Relaxed surfaces of CsCu3O2 (P-3m1)

Miller indices refer to the conventional cell with roughly a = 5.2 Å, c = 5.6 Å. A slab's termination, or an adsorbate's site, needn't be the most stable one. Unless it was free, the lattice is the bulk crystal's, which may come from another functional.

A (0001) slab (6 Cs, 18 Cu and 12 O atoms), relaxed in r2SCAN:
36
Lattice="5.1062 0 0 0 8.8441 0 0 0 33.1489" pbc="T T F"
Cs 0 8.706 8.548
O 2.553 1.332 9.842
O 0 6.066 9.948
Cu 1.283 2.194 10.86
Cu 3.823 2.194 10.86
Cu 0 4.481 10.863
Cu 1.281 6.667 11.109
Cu 3.825 6.667 11.109
Cu 2.553 8.824 11.09
O 0 2.976 11.902
O 2.553 7.378 12.233
Cs 2.553 4.394 13.743
Cs 0 0.015 13.82
O 2.553 1.471 15.486
O 0 5.899 15.479
Cu 2.553 0 16.584
Cu 1.277 2.211 16.574
Cu 3.83 2.211 16.574
Cu 0 4.422 16.565
Cu 1.277 6.633 16.574
Cu 3.83 6.633 16.574
O 0 2.951 17.663
O 2.553 7.367 17.67
Cs 2.553 4.407 19.329
Cs 0 0.028 19.406
O 0 5.888 20.916
O 2.553 1.446 21.247
Cu 1.272 6.599 22.039
Cu 3.834 6.599 22.039
Cu 0 4.442 22.059
Cu 1.27 2.228 22.289
Cu 3.836 2.228 22.289
Cu 2.553 8.785 22.286
O 2.553 7.201 23.201
O 0 3.09 23.307
Cs 2.553 4.56 24.601

A (0001) slab (3 Cs, 9 Cu and 6 O atoms), relaxed in r2SCAN with the first 6 atoms held:
18
Lattice="5.1062 0 0 -2.5531 4.4221 0 0 0 31.4459" pbc="T T F"
Cs 0 0 13.78
O 2.553 1.474 15.483
Cu 2.553 0 16.574
Cu -1.277 2.211 16.574
Cu 1.277 2.211 16.574
O 0 2.948 17.666
Cs 0 0 8.233
O 2.553 1.474 9.746
Cu -1.276 2.212 10.856
Cu 1.276 2.212 10.856
Cu 0 4.421 10.856
O 0 2.948 11.948
Cs 0 0 19.481
O 2.553 1.474 21.071
Cu 2.553 0 22.163
Cu -1.276 2.211 22.163
Cu 1.276 2.211 22.163
O 0 2.948 23.194
